Relaxed structures from a DFT study of one CH4 molecule in organosilicate glass (SiCOH) with two methyl groups to three Si (modelled as Si27C18O45H54)

They can include metastable forms, forms that only their symmetry keeps from distorting, and reference structures, such as a clean host or a free molecule. Many lattices were held, and may come from another functional. Learned potentials proposed many of the starting structures, and made any amorphous part.

A cell of the film (18 C, 54 H, 45 O and 27 Si atoms), relaxed in r2SCAN+rVV10:
144
Lattice="12.0142 -0.9735 0.2358 -0.9962 12.2226 0.3549 0.2379 0.334 12.0871" pbc="T T T"
H 6.127 2.794 0.317
O 0.549 6.117 0.348
H 1.136 8.872 0.305
H 3.555 1.641 0.567
Si 2.038 5.525 0.573
H 7.805 2.51 0.812
O 4.142 8.768 0.946
Si 11.221 5.444 1.448
H 9.994 9.716 1.402
H 9.238 11.301 1.609
O 7.967 6.022 1.815
H -0.432 8.748 1.979
C 9.763 10.5 2.132
O 10.773 4.088 2.23
O 2.324 5.376 2.151
H 11.402 1.034 2.397
O 5.784 7.341 2.43
C -0.551 7.764 2.442
Si 4.646 8.489 2.443
H 10.705 10.913 2.503
H 9.68 1.36 2.587
Si 7.29 7.006 2.889
H 1.589 9.789 2.945
O 8.132 8.37 3.038
C 10.651 1.421 3.091
H 0.326 7.57 3.07
O 5.224 9.869 3.058
H 10.599 6.834 3.349
H 3.367 2.746 3.364
H 7.377 3.677 3.388
O 3.43 7.979 3.375
H 0.705 11.239 3.447
Si 11.029 3.162 3.548
Si 8.754 9.797 3.5
H 7.649 1.954 3.724
Si 2.085 4.836 3.666
C 1.504 10.548 3.727
H 2.444 11.11 3.742
O 0.565 4.29 3.786
H 5.764 0.317 3.895
O 7.52 10.774 3.949
H 10.619 0.767 3.968
H 4.355 4.091 3.956
H 1.072 2.01 4.101
C 3.382 3.595 4.054
C 7.401 2.919 4.178
O 7.271 6.201 4.283
Si 5.989 10.419 4.39
H 0.61 0.354 4.526
H 6.396 2.837 4.603
C 6.082 -0.351 4.702
O 2.238 6.088 4.703
H 2.259 0.913 4.839
C 1.21 1.218 4.835
O 10.087 3.66 4.773
O 9.682 9.547 4.812
Si 3.089 7.442 4.867
H 3.292 3.221 5.077
H 6.69 0.227 5.403
O -0.298 9.063 5.4
Si 1.171 9.76 5.361
Si 8.641 3.365 5.468
O 6.061 9.217 5.496
O 2.247 8.572 5.646
H 4.189 11.533 5.59
O 9.333 7.06 5.697
O 4.442 7.165 5.721
Si 7.944 6.242 5.755
Si 10.16 8.435 5.881
O 8.202 4.736 6.249
Si 0.634 1.702 6.511
Si 5.63 7.994 6.458
H 7.773 11.258 6.538
O 8.742 2.184 6.567
O 1.286 10.842 6.557
O 11.044 0.943 6.702
H 4.986 4.869 6.748
O 6.888 7.001 6.719
O 1.342 3.071 7.052
H 5.73 3.331 7.205
H 1.204 6.193 7.277
Si 9.561 1.021 7.362
O 9.957 9.039 7.36
H 4.004 3.598 7.488
C 4.987 4.078 7.504
O 0.986 0.498 7.554
C 7.722 11.621 7.569
H 2.859 5.76 7.709
O 5.178 8.517 7.918
H 6.672 11.657 7.879
Si 0.885 11.37 8.049
H 4.014 0.25 8.053
C 1.822 5.724 8.05
H 8.241 10.881 8.187
H 11.129 6.352 8.266
Si 1.222 4.018 8.38
O -0.026 10.248 8.803
O 9.668 1.42 8.936
Si 10.495 8.643 8.858
H 1.738 6.331 8.961
H 9.525 6.393 8.999
C 2.442 11.717 8.956
O 11.681 3.131 9.066
C 10.534 6.817 9.061
H 3.064 10.822 9.059
Si 5.437 4.689 9.189
O 5.354 6.305 9.336
Si 5.552 7.899 9.383
O 6.939 4.16 9.507
O 2.066 3.279 9.568
O 7.077 8.283 9.747
Si 10.444 2.487 9.893
O 9.482 9.375 9.898
H 2.232 12.118 9.95
H 10.964 6.509 10.019
O 9.429 3.696 10.256
O 4.465 4.074 10.342
O 4.557 8.591 10.451
H 1.479 9.113 10.63
H 7.106 11.285 10.552
Si 8.119 9.066 10.725
Si 3.063 3.436 10.838
Si 7.943 4.065 10.774
H 4.054 1.195 11.092
H 11.647 0.776 11.186
C 11.025 1.646 11.424
O 7.988 5.564 11.402
C 7.4 10.625 11.375
C 2.026 9.394 11.534
H 2.221 10.469 11.495
H 7.308 1.84 11.632
C 3.356 1.815 11.662
Si 3.595 8.467 11.749
H 2.423 1.256 11.793
O 2.384 4.43 11.934
H 10.173 1.305 12.021
H 11.613 2.336 12.04
C 7.361 2.856 12.04
O 3.346 6.883 12.021
O 8.52 8.077 11.96
H 6.517 10.427 11.991
H 8.134 11.163 11.981
O 10.342 6.186 12.429
Si 8.769 6.545 12.395

A cell of the film with one added CH4 (19 C, 58 H, 45 O and 27 Si atoms), relaxed in r2SCAN+rVV10:
149
Lattice="12.0142 -0.9735 0.2358 -0.9962 12.2226 0.3549 0.2379 0.334 12.0871" pbc="T T T"
H 6.142 2.859 0.337
H 1.139 8.925 0.337
O 0.557 6.17 0.358
H 3.573 1.711 0.623
Si 2.039 5.56 0.572
H 7.821 2.601 0.837
O 4.154 8.813 0.946
H 10.03 9.691 1.407
Si 11.232 5.477 1.47
H 9.276 11.278 1.62
O 7.945 5.994 1.813
O 2.322 5.37 2.147
H -0.409 8.759 2.054
C 9.794 10.47 2.141
O 10.787 4.102 2.22
H 11.465 1.052 2.356
O 5.782 7.354 2.411
Si 4.653 8.51 2.441
H 9.735 1.358 2.505
C -0.543 7.767 2.494
H 10.734 10.88 2.522
Si 7.278 6.993 2.882
C 10.691 1.421 3.036
O 8.146 8.341 3.032
H 1.594 9.768 2.962
H 0.32 7.554 3.134
O 5.237 9.877 3.077
H 7.363 3.682 3.333
H 3.403 2.776 3.384
H 10.594 6.828 3.384
O 3.433 7.993 3.367
H 0.65 11.19 3.438
Si 11.037 3.159 3.529
Si 8.776 9.763 3.501
H 7.642 1.955 3.633
Si 2.083 4.849 3.667
C 1.469 10.53 3.735
O 0.563 4.301 3.795
H 2.388 11.127 3.76
H 5.793 0.303 3.941
H 10.643 0.755 3.903
O 7.55 10.75 3.949
H 4.356 4.139 3.994
H 1.14 2.018 4.071
C 7.385 2.908 4.107
C 3.39 3.624 4.074
O 7.232 6.191 4.276
Si 6.021 10.407 4.406
H 0.653 0.364 4.475
H 6.376 2.811 4.522
C 6.132 -0.361 4.74
O 10.066 3.628 4.743
O 2.23 6.11 4.694
H 2.296 0.908 4.839
C 1.25 1.222 4.805
O 9.7 9.5 4.813
Si 3.095 7.456 4.86
H 3.291 3.248 5.096
H 6.759 0.219 5.423
Si 8.612 3.33 5.416
O -0.299 9.018 5.441
Si 1.156 9.746 5.375
O 6.097 9.195 5.501
Si 7.925 6.207 5.74
O 9.325 7.005 5.668
O 4.447 7.166 5.71
O 2.262 8.585 5.651
H 4.254 11.522 5.652
Si 10.15 8.377 5.885
O 8.172 4.692 6.213
Si 0.619 1.701 6.461
O 8.685 2.132 6.502
Si 5.641 7.977 6.459
H 7.929 11.179 6.481
O 11.047 1.032 6.58
O 1.262 10.838 6.563
O 6.887 6.967 6.725
H 4.758 4.919 6.816
O 1.369 3.02 7.066
H 5.832 3.548 7.117
Si 9.578 1.01 7.278
H 1.213 6.154 7.273
O 9.902 8.958 7.365
O 0.835 0.451 7.489
H 4.115 3.438 7.54
C 4.979 4.108 7.515
C 7.841 11.56 7.503
H 2.873 5.735 7.697
H 6.79 11.527 7.804
O 5.178 8.504 7.914
H 6.123 1.066 7.981
C 1.839 5.691 8.043
Si 0.793 11.367 8.035
H 3.829 0.374 8.095
H 8.402 10.871 8.142
H 11.117 6.298 8.284
Si 1.245 3.984 8.381
O -0.07 10.207 8.782
O 9.707 1.406 8.851
Si 10.458 8.582 8.861
H 1.754 6.298 8.953
H 9.508 6.329 9.007
C 2.288 11.813 8.987
C 6.281 0.979 9.058
O 11.704 3.117 9.066
C 10.514 6.76 9.075
H 2.962 10.962 9.122
Si 5.428 4.703 9.207
H 7.299 1.29 9.291
H 6.124 -0.057 9.367
O 5.314 6.316 9.375
Si 5.527 7.908 9.393
O 6.94 4.2 9.511
H 5.574 1.627 9.578
O 2.083 3.248 9.575
Si 10.45 2.457 9.85
O 7.05 8.286 9.767
O 9.468 9.327 9.91
H 10.941 6.457 10.036
H 2.019 12.214 9.967
O 9.419 3.652 10.213
O 4.476 4.052 10.359
O 4.53 8.628 10.443
H 7.329 11.375 10.557
H 1.463 9.146 10.66
Si 8.099 9.062 10.74
Si 7.958 4.073 10.763
Si 3.06 3.444 10.856
H 11.629 0.727 11.139
H 3.94 1.156 11.191
C 10.999 1.591 11.379
O 8.052 5.574 11.378
C 7.416 10.645 11.368
H 2.219 10.509 11.503
C 2.021 9.435 11.556
H 7.321 1.872 11.709
C 3.314 1.855 11.752
Si 3.59 8.508 11.759
H 6.428 10.501 11.816
O 2.367 4.483 11.898
H 10.135 1.235 11.951
H 2.356 1.366 11.963
H 11.57 2.273 12.018
O 3.355 6.924 12.046
O 8.474 8.087 11.993
C 7.375 2.905 12.068
H 8.077 11.071 12.127
Si 8.773 6.558 12.407
O 10.356 6.252 12.463

A cell of the film with one added CH4 (19 C, 58 H, 45 O and 27 Si atoms), relaxed in r2SCAN+rVV10:
149
Lattice="12.0142 -0.9735 0.2358 -0.9962 12.2226 0.3549 0.2379 0.334 12.0871" pbc="T T T"
H 1.22 8.981 0.364
O 0.584 6.342 0.466
Si 2.011 5.598 0.565
H 3.082 1.744 0.675
H 6.533 3.013 0.688
C 5.495 0.038 0.908
H 8.28 2.91 0.961
O 4.233 8.792 0.961
H 6.457 -0.35 1.243
H 5.271 0.968 1.433
H 10.013 9.695 1.427
Si 11.206 5.545 1.511
H 3.726 11.52 1.467
H 9.185 11.247 1.601
O 7.93 6.013 1.748
O 2.352 5.239 2.099
C 9.741 10.479 2.142
O 10.783 4.116 2.172
H -0.49 8.785 2.212
H 11.381 1.054 2.25
H 9.659 1.368 2.471
O 5.761 7.269 2.488
Si 4.654 8.444 2.471
H 10.66 10.941 2.515
C 11.353 6.803 2.837
Si 7.291 6.962 2.879
C 10.637 1.422 2.962
O 8.112 8.339 3.02
H 1.608 9.737 2.955
O 5.222 9.78 3.17
H 0.162 7.527 3.281
O 3.376 7.927 3.315
H 3.384 2.678 3.404
H 7.296 3.664 3.361
H 10.442 6.818 3.443
H 0.662 11.16 3.426
Si 11.018 3.147 3.466
Si 8.747 9.753 3.509
H 7.597 1.938 3.639
Si 2.077 4.769 3.631
O 0.546 4.248 3.736
C 1.481 10.502 3.725
H 2.4 11.1 3.748
H 10.617 0.747 3.824
H 5.762 0.233 3.952
H 1.046 1.939 4
H 4.338 4.05 3.989
O 7.521 10.723 3.994
C 7.354 2.887 4.129
C 3.37 3.542 4.076
O 7.351 6.138 4.258
H 0.587 0.297 4.478
Si 6.004 10.357 4.476
H 6.364 2.78 4.584
O 2.219 6.041 4.649
O 10.059 3.616 4.689
H 2.241 0.86 4.75
C 1.193 1.167 4.755
Si 3.07 7.395 4.819
O 9.69 9.474 4.803
H 3.262 3.191 5.106
C 5.096 11.812 5.129
Si 8.624 3.304 5.399
Si 1.173 9.72 5.368
H 6.701 0.191 5.454
O -0.294 9.025 5.451
O 4.442 7.127 5.646
O 2.247 8.523 5.621
O 6.109 9.165 5.589
H 4.207 11.478 5.676
Si 7.959 6.171 5.758
O 9.33 7.02 5.772
Si 10.161 8.398 5.91
O 8.219 4.657 6.229
Si 0.643 1.69 6.428
O 8.728 2.093 6.462
Si 5.618 7.899 6.463
O 11.05 0.905 6.641
O 1.323 10.806 6.558
H 7.81 11.166 6.551
O 6.854 6.877 6.706
O 1.341 3.081 6.927
H 4.977 4.852 6.892
H 1.219 6.233 7.16
Si 9.567 0.979 7.301
H 5.8 3.346 7.306
O 9.964 9.049 7.37
O 1.03 0.517 7.492
H 4.06 3.509 7.591
C 5.015 4.041 7.624
H 2.87 5.761 7.575
C 7.75 11.565 7.568
C 1.833 5.743 7.921
O 5.131 8.353 7.933
H 6.699 11.601 7.872
H 4.049 0.261 8.016
Si 0.915 11.386 8.03
Si 1.217 4.042 8.244
H 8.275 10.855 8.213
H 11.214 6.399 8.3
H 1.768 6.336 8.841
O -0.015 10.3 8.81
O 9.667 1.441 8.857
O 11.674 3.16 8.92
Si 10.515 8.672 8.868
C 2.469 11.749 8.938
H 9.598 6.399 9.008
C 10.593 6.85 9.082
H 3.084 10.854 9.071
Si 5.423 4.619 9.334
O 2.05 3.313 9.444
Si 5.568 7.838 9.419
O 5.403 6.24 9.492
O 6.889 4.033 9.705
O 7.091 8.291 9.72
Si 10.462 2.518 9.783
O 9.489 9.4 9.897
H 2.255 12.181 9.918
H 11.017 6.56 10.049
O 9.465 3.738 10.155
O 4.393 4.013 10.443
O 4.589 8.586 10.466
H 7.06 11.323 10.477
Si 8.106 9.112 10.699
H 1.53 9.199 10.688
Si 2.903 3.492 10.81
Si 8.048 4.126 10.826
H 11.67 0.798 11.048
H 3.562 1.155 11.281
C 11.07 1.678 11.305
O 8.109 5.691 11.269
C 7.368 10.678 11.306
H 2.331 10.54 11.524
C 2.102 9.472 11.58
H 1.918 1.511 11.843
C 2.933 1.913 11.752
O 2.177 4.604 11.752
Si 3.647 8.503 11.78
H 5.777 0.572 11.923
H 10.228 1.346 11.921
H 11.682 2.357 11.909
H 6.491 10.474 11.929
H 8.096 11.233 11.904
O 8.492 8.173 11.98
H 7.697 2.018 12.061
O 3.38 6.928 12.081
C 7.725 3.083 12.308
Si 8.79 6.637 12.365
O 10.372 6.331 12.465

A cell of the film with one added CH4 (19 C, 58 H, 45 O and 27 Si atoms), relaxed in r2SCAN+rVV10:
149
Lattice="12.0142 -0.9735 0.2358 -0.9962 12.2226 0.3549 0.2379 0.334 12.0871" pbc="T T T"
H 1.108 8.884 0.3
O 0.559 6.057 0.358
H 5.18 4.805 0.522
H 3.494 1.609 0.58
H 7.726 2.123 0.55
Si 2.057 5.495 0.6
O 4.134 8.844 0.955
H 4.527 3.481 1.524
C 5.252 4.296 1.483
Si 11.24 5.421 1.46
H 10.022 9.784 1.454
H 6.257 3.899 1.605
H 9.214 11.348 1.635
O 8.024 6.036 1.886
H -0.414 8.749 1.925
O 2.285 5.258 2.178
C 9.758 10.568 2.172
O 10.783 4.097 2.287
H 5.038 5.008 2.279
O 5.84 7.433 2.379
C -0.516 7.776 2.413
Si 4.662 8.537 2.44
H 11.332 1.051 2.455
H 10.683 11.014 2.548
H 9.619 1.409 2.646
Si 7.315 7.054 2.904
H 1.614 9.805 2.945
H 0.374 7.604 3.029
O 8.174 8.405 3.06
O 5.198 9.915 3.094
C 10.589 1.446 3.152
H 10.645 6.854 3.334
O 3.463 7.954 3.353
H 0.667 11.225 3.42
H 3.366 2.711 3.547
H 7.369 3.707 3.472
Si 8.759 9.842 3.536
Si 11.003 3.177 3.614
Si 2.055 4.805 3.72
C 1.486 10.567 3.72
H 2.405 11.163 3.748
H 7.645 1.981 3.779
H 5.771 0.367 3.926
O 0.532 4.276 3.874
H 10.544 0.784 4.023
O 7.507 10.793 3.99
H 1.03 1.964 4.075
C 7.389 2.936 4.249
C 3.315 3.567 4.224
H 4.298 4.05 4.232
O 7.219 6.269 4.309
Si 5.97 10.455 4.425
H 0.551 0.321 4.533
C 6.072 -0.308 4.733
H 6.38 2.847 4.662
O 2.22 6.109 4.689
H 2.213 0.864 4.812
C 1.168 1.181 4.819
O 10.062 3.7 4.829
Si 3.092 7.448 4.849
O 9.692 9.593 4.845
H 3.107 3.208 5.235
H 6.675 0.261 5.446
O -0.304 9.062 5.393
Si 1.161 9.768 5.351
Si 8.624 3.4 5.533
O 6.022 9.254 5.532
O 2.255 8.593 5.612
H 4.169 11.58 5.607
O 9.31 7.093 5.691
O 4.433 7.171 5.721
Si 7.916 6.287 5.773
Si 10.159 8.452 5.89
O 8.166 4.784 6.276
Si 0.623 1.694 6.496
Si 5.598 8.017 6.478
O 1.27 10.833 6.563
H 7.756 11.306 6.577
O 11.039 0.984 6.696
O 8.742 2.242 6.656
H 5.098 4.841 6.701
O 6.872 7.047 6.75
O 1.375 3.044 7.027
H 5.748 3.276 7.206
H 1.25 6.179 7.235
Si 9.577 1.057 7.402
H 4.033 3.637 7.438
O 9.967 9.035 7.377
O 0.948 0.486 7.543
C 5.037 4.067 7.47
H 2.917 5.751 7.628
C 7.727 11.661 7.611
O 5.119 8.517 7.938
H 6.684 11.698 7.942
H 3.979 0.285 8.038
C 1.888 5.712 7.993
Si 0.865 11.371 8.052
H 8.256 10.915 8.213
Si 1.287 4.01 8.343
H 11.179 6.343 8.264
O -0.031 10.251 8.826
H 1.824 6.318 8.905
Si 10.501 8.621 8.871
C 2.421 11.748 8.949
O 9.739 1.426 8.979
O 11.752 3.146 9.041
H 9.563 6.357 8.969
C 10.565 6.795 9.053
H 3.056 10.862 9.055
Si 5.478 4.685 9.154
O 5.287 6.29 9.336
O 7.017 4.262 9.439
Si 5.511 7.881 9.391
O 2.136 3.277 9.529
O 7.047 8.241 9.731
Si 10.521 2.53 9.891
O 9.467 9.317 9.914
H 2.209 12.153 9.94
H 10.982 6.482 10.016
O 9.507 3.759 10.195
O 4.558 3.982 10.302
O 4.54 8.568 10.483
H 1.474 9.055 10.631
H 7.144 11.228 10.602
Si 7.99 3.997 10.708
Si 8.1 8.986 10.727
Si 3.125 3.42 10.808
H 4.042 1.152 11.12
H 7.609 1.618 11.117
H 11.748 0.881 11.229
C 11.105 1.741 11.448
H 2.184 10.456 11.447
C 7.399 10.537 11.413
C 2.006 9.38 11.53
O 7.976 5.376 11.567
H 2.384 1.269 11.743
C 3.34 1.797 11.655
C 7.424 2.537 11.687
Si 3.584 8.485 11.789
H 6.355 2.59 11.906
O 2.467 4.457 11.873
O 8.487 7.952 11.923
H 10.258 1.389 12.046
H 6.493 10.345 11.998
H 11.675 2.455 12.053
O 3.357 6.915 12.144
H 8.128 11.041 12.055
O 10.354 6.132 12.437
Si 8.773 6.454 12.438

A cell of the film with one added CH4 (19 C, 58 H, 45 O and 27 Si atoms), relaxed in r2SCAN+rVV10:
149
Lattice="12.0142 -0.9735 0.2358 -0.9962 12.2226 0.3549 0.2379 0.334 12.0871" pbc="T T T"
O 0.567 5.995 0.29
H 1.144 8.823 0.376
Si 2.081 5.505 0.615
H 7.718 2.408 0.719
O 4.177 8.753 0.98
H 4.981 0.405 1.333
H 4.097 1.959 1.294
Si 11.238 5.337 1.394
H 9.984 9.711 1.382
H 9.207 11.283 1.614
O 8.017 6.008 1.842
C 4.582 1.223 1.936
H -0.509 8.673 1.874
C 9.763 10.491 2.119
O 10.819 3.993 2.209
O 2.3 5.489 2.209
C -0.551 7.692 2.357
H 11.502 0.986 2.483
H 5.396 1.71 2.477
O 5.82 7.319 2.456
Si 4.702 8.488 2.474
H 10.709 10.917 2.463
H 3.849 0.831 2.643
H 9.771 1.26 2.682
Si 7.328 6.983 2.916
H 1.451 9.757 2.944
H 0.358 7.561 2.954
O 8.164 8.349 3.061
O 5.316 9.862 3.071
C 10.744 1.366 3.174
H 10.621 6.726 3.295
O 3.488 8.024 3.43
H 3.458 2.914 3.469
H 7.33 3.579 3.478
Si 8.807 9.77 3.517
H 0.688 11.267 3.474
Si 11.073 3.131 3.568
Si 2.083 4.937 3.721
C 1.448 10.523 3.725
H 2.427 11.013 3.701
H 7.674 1.868 3.809
O 0.591 4.318 3.834
O 7.59 10.742 4.024
H 5.791 0.246 4.053
H 10.741 0.734 4.068
C 3.426 3.767 4.149
H 4.382 4.298 4.07
H 1.189 2.109 4.224
C 7.414 2.827 4.27
O 7.306 6.172 4.308
Si 6.057 10.366 4.438
H 0.773 0.437 4.633
H 6.431 2.715 4.74
O 10.097 3.664 4.749
O 2.167 6.214 4.733
O 9.786 9.494 4.785
H 2.41 1.033 4.936
C 1.352 1.311 4.946
Si 3.107 7.505 4.916
H 3.325 3.399 5.173
C 5.13 11.767 5.173
O -0.261 8.962 5.438
Si 1.156 9.764 5.377
Si 8.694 3.323 5.503
O 6.126 9.124 5.501
H 6.724 0.093 5.55
O 9.337 7.045 5.747
O 2.329 8.68 5.698
H 4.243 11.377 5.687
Si 7.966 6.2 5.788
O 4.433 7.142 5.778
Si 10.204 8.396 5.894
O 8.238 4.694 6.274
Si 5.654 7.941 6.494
O 1.169 10.887 6.537
Si 0.782 1.778 6.631
O 8.895 2.155 6.597
H 7.862 11.234 6.607
H 5.541 4.574 6.737
O 6.886 6.917 6.761
O 11.176 0.862 6.864
H 0.955 6.411 6.953
O 1.374 3.224 7.108
H 3.861 4.356 7.242
O 10.003 9.058 7.35
Si 9.661 0.991 7.439
H 5.02 3.036 7.439
C 4.897 4.124 7.497
H 2.604 6.137 7.533
C 7.794 11.608 7.633
O 1.292 0.642 7.696
C 1.547 6.045 7.795
O 5.217 8.503 7.945
H 6.738 11.678 7.916
Si 0.965 11.379 8.079
Si 1.089 4.335 8.276
H 11.104 6.388 8.288
H 8.274 10.864 8.274
H 3.269 12.097 8.279
H 1.363 6.697 8.658
O -0.049 10.359 8.85
H 3.098 10.421 8.817
O 11.53 3.308 8.891
Si 10.5 8.697 8.869
C 2.632 11.412 8.852
O 9.697 1.42 9.01
H 9.535 6.464 9.081
C 10.552 6.876 9.098
Si 5.372 4.682 9.183
O 5.236 6.293 9.377
Si 5.529 7.874 9.422
O 6.898 4.21 9.459
O 1.924 3.92 9.599
O 7.064 8.19 9.813
Si 10.437 2.602 9.859
O 9.431 9.397 9.874
H 2.628 11.752 9.887
H 11.011 6.574 10.044
O 9.368 3.753 10.23
H 2.343 1.226 10.277
O 4.453 3.96 10.319
O 4.546 8.611 10.473
H 6.952 11.149 10.615
Si 7.874 4.07 10.744
Si 8.116 9.011 10.75
H 1.484 9.137 10.698
Si 2.957 3.527 10.77
C 2.839 1.718 11.119
H 11.86 1.063 11.151
H 3.822 1.26 11.256
C 11.171 1.881 11.387
C 7.368 10.544 11.428
H 7.268 1.796 11.47
O 7.899 5.534 11.456
C 2.029 9.391 11.612
H 2.201 10.471 11.619
Si 3.607 8.47 11.788
C 7.295 2.789 11.932
O 8.611 8.02 11.949
H 8.125 11.152 11.931
H 2.247 1.524 12.02
H 10.375 1.478 12.024
H 11.713 2.638 11.965
O 3.355 6.881 12.036
O 2.569 4.358 12.12
H 6.562 10.326 12.136
H 6.287 3.026 12.284
O 10.331 6.033 12.388
Si 8.778 6.481 12.401

A cell of the film with one added CH4 (19 C, 58 H, 45 O and 27 Si atoms), relaxed in r2SCAN+rVV10:
149
Lattice="12.0142 -0.9735 0.2358 -0.9962 12.2226 0.3549 0.2379 0.334 12.0871" pbc="T T T"
O 0.542 6.088 0.277
H 3.697 1.642 0.36
Si 2.046 5.528 0.472
H 1.251 8.735 0.622
H 7.634 2.536 0.671
O 4.284 8.67 0.785
H 9.95 9.642 1.113
Si 11.201 5.42 1.355
H 9.479 11.296 1.534
O 7.977 5.96 1.693
H -0.555 8.737 1.913
C 9.897 10.368 1.93
O 2.389 5.44 2.045
O 10.745 4.069 2.142
Si 4.73 8.444 2.308
H 10.918 10.584 2.26
H 11.506 1.008 2.377
O 5.803 7.24 2.381
H 9.776 1.331 2.493
C 11.422 6.766 2.596
Si 7.33 6.936 2.792
H 0.323 7.589 2.945
O 8.185 8.296 2.906
O 5.4 9.806 2.855
C 10.726 1.408 3.033
H 1.546 9.822 2.963
O 3.468 8.069 3.249
H 3.367 2.767 3.31
H 7.489 3.715 3.278
H 10.589 6.741 3.307
Si 8.882 9.706 3.317
H 6.078 0.339 3.464
Si 11.066 3.166 3.465
H 0.64 11.251 3.486
H 7.756 1.99 3.59
Si 2.128 4.896 3.554
O 0.604 4.361 3.664
C 1.466 10.585 3.742
H 2.39 11.173 3.719
O 7.687 10.728 3.76
H 10.662 0.771 3.92
H 4.375 4.092 3.927
C 3.382 3.629 3.983
H 1.085 2.025 4.114
C 7.483 2.943 4.053
O 7.338 6.144 4.19
Si 6.144 10.404 4.176
C 6.242 -0.315 4.326
H 6.462 2.848 4.433
H 0.601 0.357 4.453
O 2.305 6.151 4.585
O 9.821 9.459 4.62
O 10.145 3.647 4.715
Si 3.157 7.506 4.743
H 2.249 0.892 4.83
C 1.2 1.199 4.815
H 3.228 3.277 5.006
H 6.749 0.255 5.105
H 4.265 11.614 5.065
Si 8.685 3.36 5.388
O 6.164 9.275 5.363
Si 1.213 9.772 5.379
O -0.239 9.041 5.455
O 9.4 7.014 5.582
O 4.535 7.239 5.556
O 2.329 8.607 5.573
H 4.751 1.74 5.658
Si 7.995 6.225 5.666
Si 10.2 8.403 5.78
O 8.238 4.723 6.184
Si 5.712 8.056 6.326
H 4.31 0.192 6.421
H 7.727 11.217 6.435
Si 0.6 1.638 6.492
O 8.756 2.164 6.471
C 4.537 1.241 6.602
O 6.954 7.042 6.604
O 1.354 10.814 6.612
O 11.005 0.834 6.677
H 4.808 5.249 6.686
H 5.707 3.745 6.901
O 1.271 3.034 7.012
H 3.683 1.722 7.08
H 1.065 6.142 7.137
O 9.85 9.052 7.216
Si 9.504 0.966 7.283
H 5.409 1.321 7.256
H 3.979 3.809 7.272
C 4.915 4.369 7.323
O 0.981 0.452 7.545
C 7.612 11.6 7.453
H 2.709 5.804 7.678
H 6.544 11.68 7.68
O 5.219 8.576 7.775
C 1.657 5.725 7.959
H 10.857 6.306 8.125
H 8.052 10.851 8.117
Si 0.823 11.292 8.085
Si 1.111 4.006 8.315
H 3.838 0.139 8.655
Si 10.334 8.624 8.726
O -0.165 10.15 8.697
H 1.491 6.354 8.843
O 9.572 1.351 8.864
H 9.252 6.422 8.851
C 10.28 6.797 8.918
O 11.563 3.083 8.981
Si 5.357 4.808 9.054
O 5.275 6.411 9.296
Si 5.451 8.003 9.287
H 2.835 10.615 9.313
C 2.209 11.511 9.26
O 6.851 4.249 9.36
O 1.955 3.304 9.522
Si 10.329 2.441 9.809
O 6.932 8.395 9.778
O 9.358 9.406 9.764
H 10.695 6.465 9.875
O 9.301 3.647 10.136
O 4.381 4.12 10.157
H 1.781 11.691 10.248
O 4.344 8.693 10.254
Si 7.836 4.099 10.637
H 7.167 11.377 10.625
Si 3.026 3.45 10.729
Si 8.062 9.111 10.697
H 3.987 1.181 10.868
H 1.295 9.24 10.957
H 11.55 0.778 11.141
O 7.97 5.595 11.259
C 10.905 1.637 11.362
C 7.432 10.674 11.423
C 3.383 1.824 11.514
H 7.037 1.929 11.505
Si 3.562 8.475 11.662
H 2.455 1.293 11.755
C 1.983 9.402 11.791
H 10.051 1.282 11.949
C 7.179 2.937 11.911
O 2.398 4.409 11.885
O 3.319 6.877 11.85
O 8.533 8.077 11.872
H 2.175 10.473 11.893
H 11.47 2.346 11.977
H 6.543 10.495 12.037
H 8.192 11.154 12.044
H 6.215 3.29 12.292
O 10.342 6.159 12.312
Si 8.77 6.532 12.275
